Relaxed structures: C2/m TaAs2(20-1) on P-3m1 Ta2C(0001)

5 cells of TaAs2(20-1) on 14 of Ta2C(0001), with [1-52] along [01-10]; the film is strained by +2.7% and −1.9% in the plane and +0.1% along its normal. The learned potential PET-MAD placed the film on the substrate, for up to three pairs of terminations. DFT then relaxed up to 6 Å on each side of the interface, with the rest of the substrate held and the rest of the film rigid, and the same atoms of each slab alone.

The interface (60 As, 42 C and 114 Ta atoms), relaxed in r2SCAN+rVV10:
216
Lattice="-9.3079 -5.3739 0 3.1026 -10.7478 0 0 0 40.32" pbc="T T F"
Ta -4.653 -15.222 6.983
Ta -6.204 -12.535 6.983
Ta -3.101 -12.535 6.983
Ta 0.001 -12.535 6.983
Ta -7.755 -9.848 6.983
Ta -4.653 -9.848 6.983
Ta -1.55 -9.848 6.983
Ta 1.552 -9.848 6.983
Ta -6.204 -7.161 6.983
Ta -3.101 -7.161 6.983
Ta 0.001 -7.161 6.983
Ta -4.653 -4.474 6.983
Ta -1.55 -4.474 6.983
Ta 0.001 -1.787 6.983
C -6.201 -16.117 8.249
C -4.649 -13.43 8.249
C -1.547 -13.43 8.249
C -6.201 -10.743 8.249
C -3.098 -10.744 8.249
C 0.005 -10.743 8.249
C -7.752 -8.056 8.249
C -4.649 -8.056 8.249
C -1.547 -8.056 8.249
C 1.556 -8.056 8.249
C -6.201 -5.37 8.249
C -3.098 -5.37 8.249
C 0.005 -5.37 8.249
C -1.547 -2.683 8.249
Ta -6.2 -14.326 9.495
Ta -4.649 -11.639 9.495
Ta -1.546 -11.639 9.495
Ta -6.2 -8.953 9.495
Ta -3.098 -8.953 9.495
Ta 0.005 -8.953 9.495
Ta -7.752 -6.266 9.495
Ta -4.649 -6.266 9.495
Ta -1.546 -6.266 9.495
Ta 1.556 -6.266 9.495
Ta -6.2 -3.579 9.495
Ta -3.098 -3.579 9.495
Ta 0.005 -3.579 9.495
Ta -1.546 -0.892 9.495
Ta -6.205 -12.539 11.91
Ta -3.103 -12.539 11.91
Ta -7.757 -9.852 11.91
Ta -4.654 -9.852 11.91
Ta -1.551 -9.852 11.91
Ta 1.551 -9.852 11.91
Ta -6.205 -7.165 11.91
Ta -3.103 -7.165 11.91
Ta 0 -7.165 11.91
Ta -7.757 -4.478 11.91
Ta -4.654 -4.478 11.91
Ta -1.551 -4.478 11.91
Ta -3.103 -1.791 11.91
Ta 0 -1.791 11.91
C -4.654 -13.435 13.163
C -6.205 -10.748 13.163
C -3.103 -10.748 13.163
C 0 -10.748 13.163
C -7.757 -8.061 13.163
C -4.654 -8.061 13.163
C -1.551 -8.061 13.163
C 1.551 -8.061 13.163
C -6.205 -5.374 13.163
C -3.103 -5.374 13.163
C 0 -5.374 13.163
C -4.654 -2.687 13.163
C -1.551 -2.687 13.163
C 0 0 13.163
Ta -6.205 -14.33 14.415
Ta -4.654 -11.643 14.415
Ta -1.551 -11.643 14.415
Ta -6.205 -8.957 14.415
Ta -3.103 -8.957 14.415
Ta 0 -8.957 14.415
Ta -7.757 -6.269 14.415
Ta -4.654 -6.269 14.415
Ta -1.551 -6.269 14.415
Ta 1.551 -6.269 14.415
Ta -6.205 -3.583 14.415
Ta -3.103 -3.583 14.415
Ta 0 -3.583 14.415
Ta -1.551 -0.896 14.415
Ta -6.196 -12.558 16.848
Ta -7.734 -9.851 16.816
Ta 1.541 -9.857 16.831
Ta -1.586 -9.841 16.838
Ta -0.018 -7.157 16.812
Ta -1.57 -4.453 16.836
Ta 0.014 -1.782 16.838
Ta -3.122 -12.547 16.866
Ta -0.03 -12.536 16.854
Ta -4.659 -9.841 16.873
Ta -6.181 -7.154 16.877
Ta -3.119 -7.139 16.867
Ta -7.747 -4.498 16.879
Ta -4.668 -4.469 16.891
C 1.55 -8.073 18.046
C 0.021 -5.34 18.031
C -4.669 -13.463 18.101
C -1.58 -13.422 18.132
C -6.194 -10.774 18.082
C -3.134 -10.752 18.093
C -0.026 -10.723 18.06
C -7.722 -8.065 18.061
C -4.66 -8.065 18.143
C -1.555 -8.013 18.065
C -9.285 -5.381 18.081
C -3.1 -5.331 18.103
C -1.534 -2.656 18.068
C -6.195 -5.38 18.158
Ta 1.524 -6.292 19.235
Ta -1.59 -11.593 19.33
Ta 1.528 -11.617 19.256
Ta -6.26 -8.989 19.34
Ta -3.06 -8.94 19.343
Ta -0.038 -8.929 19.277
Ta -1.515 -6.179 19.302
Ta 0.026 -3.559 19.257
Ta -6.249 -14.365 19.368
Ta -3.144 -14.316 19.395
Ta -4.648 -11.692 19.378
Ta -7.746 -6.316 19.401
Ta -4.609 -6.274 19.407
Ta -3.079 -3.547 19.35
As -0.159 -11.918 21.429
As -5.999 -7.404 21.421
As -2.652 -7.216 21.399
As -4.652 -4.304 21.401
As -1.343 -4.052 21.378
As -0.14 -0.654 21.447
As -5.108 -13.428 21.518
As -7.132 -10.679 21.492
As -3.889 -10.299 21.51
As 1.127 -8.641 21.5
Ta -2.694 -12.639 22.142
Ta -1.419 -9.528 22.114
Ta -8.335 -8.369 22.227
Ta -0.189 -6.312 22.163
Ta -7.122 -5.043 22.178
Ta -5.74 -9.404 23.31
Ta -4.508 -6.247 23.252
Ta -3.219 -3.088 23.288
Ta -6.956 -12.629 23.391
Ta 1.133 -10.577 23.361
As -5.808 -15 23.932
As -4.546 -11.767 23.906
As -3.309 -8.618 23.859
As -2.076 -5.456 23.861
As -0.849 -2.191 23.912
As -1.286 -11.43 24.101
As -0.077 -8.213 24.111
As -6.937 -7.031 24.119
As 1.135 -4.928 24.139
As -5.644 -3.848 24.106
As -7.222 -12.551 26.037
As 0.845 -10.407 26.029
As -5.986 -9.321 26.004
As -4.749 -6.103 25.991
As -3.502 -2.888 26.003
As -5.207 -15.351 26.227
As -3.966 -12.127 26.227
As -2.725 -8.902 26.227
As -1.484 -5.678 26.227
As -0.243 -2.454 26.227
Ta -1.562 -11.252 26.831
Ta -0.321 -8.028 26.831
Ta -7.147 -6.953 26.831
Ta 0.92 -4.804 26.831
Ta -5.906 -3.729 26.831
Ta -5.834 -11.289 27.932
Ta 2.233 -9.139 27.932
Ta -4.593 -8.065 27.932
Ta -3.351 -4.84 27.932
Ta -2.111 -1.616 27.932
As -4.67 -13.631 28.536
As -3.429 -10.407 28.536
As -2.188 -7.182 28.536
As -9.014 -6.107 28.536
As -0.947 -3.958 28.536
As -1.417 -13.212 28.755
As -0.176 -9.988 28.755
As -7.002 -8.913 28.755
As 1.065 -6.763 28.755
As -5.761 -5.689 28.755
As -6.072 -11.145 30.616
As 1.994 -8.995 30.616
As -4.831 -7.92 30.616
As -3.59 -4.696 30.616
As -2.349 -1.472 30.616
As -4.058 -13.952 30.87
As -2.816 -10.728 30.87
As -1.575 -7.503 30.87
As -8.401 -6.428 30.87
As -0.334 -4.279 30.87
Ta -1.659 -13.064 31.482
Ta -0.418 -9.839 31.482
Ta -7.244 -8.765 31.482
Ta 0.823 -6.615 31.482
Ta -6.003 -5.54 31.482
Ta -5.917 -13.097 32.515
Ta 2.15 -10.947 32.515
Ta -4.676 -9.873 32.515
Ta -3.434 -6.648 32.515
Ta -2.193 -3.424 32.515
As -3.565 -12.163 33.195
As -2.324 -8.939 33.195
As -1.083 -5.714 33.195
As -7.909 -4.64 33.195
As 0.158 -2.49 33.195
As -0.19 -11.822 33.397
As -7.016 -10.747 33.397
As 1.051 -8.598 33.397
As -5.775 -7.523 33.397
As -4.534 -4.299 33.397

The strained slab of C2/m TaAs2(20-1) alone (60 As and 30 Ta atoms), relaxed in r2SCAN+rVV10:
90
Lattice="-9.3079 -5.3739 0 3.1026 -10.7478 0 0 0 25.6" pbc="T T F"
As -0.35 -11.786 6.785
As -7.176 -10.711 6.785
As 0.891 -8.562 6.785
As -5.934 -7.487 6.785
As -4.694 -4.263 6.785
As -5.08 -13.585 6.924
As -3.839 -10.36 6.924
As -2.598 -7.136 6.924
As -1.357 -3.912 6.924
As -0.116 -0.687 6.924
Ta -2.711 -12.662 7.639
Ta -1.47 -9.438 7.639
Ta -8.296 -8.363 7.639
Ta -0.229 -6.213 7.639
Ta -7.055 -5.138 7.639
Ta -6.991 -12.668 8.71
Ta 1.076 -10.518 8.71
Ta -5.75 -9.443 8.71
Ta -4.509 -6.219 8.71
Ta -3.268 -2.994 8.71
As -5.823 -15.026 9.268
As -4.582 -11.801 9.268
As -3.341 -8.577 9.268
As -2.099 -5.353 9.268
As -0.858 -2.128 9.268
As -1.326 -11.379 9.541
As -0.085 -8.154 9.541
As -6.911 -7.08 9.541
As 1.156 -4.93 9.541
As -5.67 -3.855 9.541
As 0.826 -10.381 11.422
As -6 -9.306 11.422
As 2.067 -7.157 11.422
As -4.759 -6.082 11.422
As -3.518 -2.858 11.422
As -5.228 -15.324 11.646
As -3.987 -12.1 11.646
As -2.745 -8.875 11.646
As -1.504 -5.651 11.646
As -0.263 -2.426 11.646
Ta -1.583 -11.225 12.25
Ta -0.342 -8.001 12.25
Ta -7.168 -6.926 12.25
Ta 0.899 -4.777 12.25
Ta -5.927 -3.702 12.25
Ta -5.854 -11.262 13.351
Ta 2.212 -9.112 13.351
Ta -4.613 -8.037 13.351
Ta -3.372 -4.813 13.351
Ta -2.131 -1.589 13.351
As -4.691 -13.604 13.955
As -3.45 -10.379 13.955
As -2.208 -7.155 13.955
As -9.034 -6.08 13.955
As -0.967 -3.931 13.955
As -1.438 -13.185 14.174
As -0.197 -9.96 14.174
As -7.023 -8.886 14.174
As 1.044 -6.736 14.174
As -5.782 -5.661 14.174
As -6.093 -11.117 16.036
As 1.974 -8.968 16.036
As -4.852 -7.893 16.036
As -3.611 -4.669 16.036
As -2.37 -1.444 16.036
As -4.078 -13.925 16.289
As -2.837 -10.7 16.289
As -1.596 -7.476 16.289
As -8.422 -6.401 16.289
As -0.355 -4.252 16.289
Ta -1.68 -13.036 16.901
Ta -0.439 -9.812 16.901
Ta -7.265 -8.737 16.901
Ta 0.802 -6.588 16.901
Ta -6.023 -5.513 16.901
Ta -5.937 -13.07 17.934
Ta 2.13 -10.92 17.934
Ta -4.696 -9.845 17.934
Ta -3.455 -6.621 17.934
Ta -2.214 -3.397 17.934
As -3.586 -12.136 18.614
As -2.345 -8.912 18.614
As -1.104 -5.687 18.614
As -7.93 -4.612 18.614
As 0.137 -2.463 18.614
As -0.211 -11.795 18.816
As -7.037 -10.72 18.816
As 1.03 -8.571 18.816
As -5.796 -7.496 18.816
As -4.555 -4.271 18.816
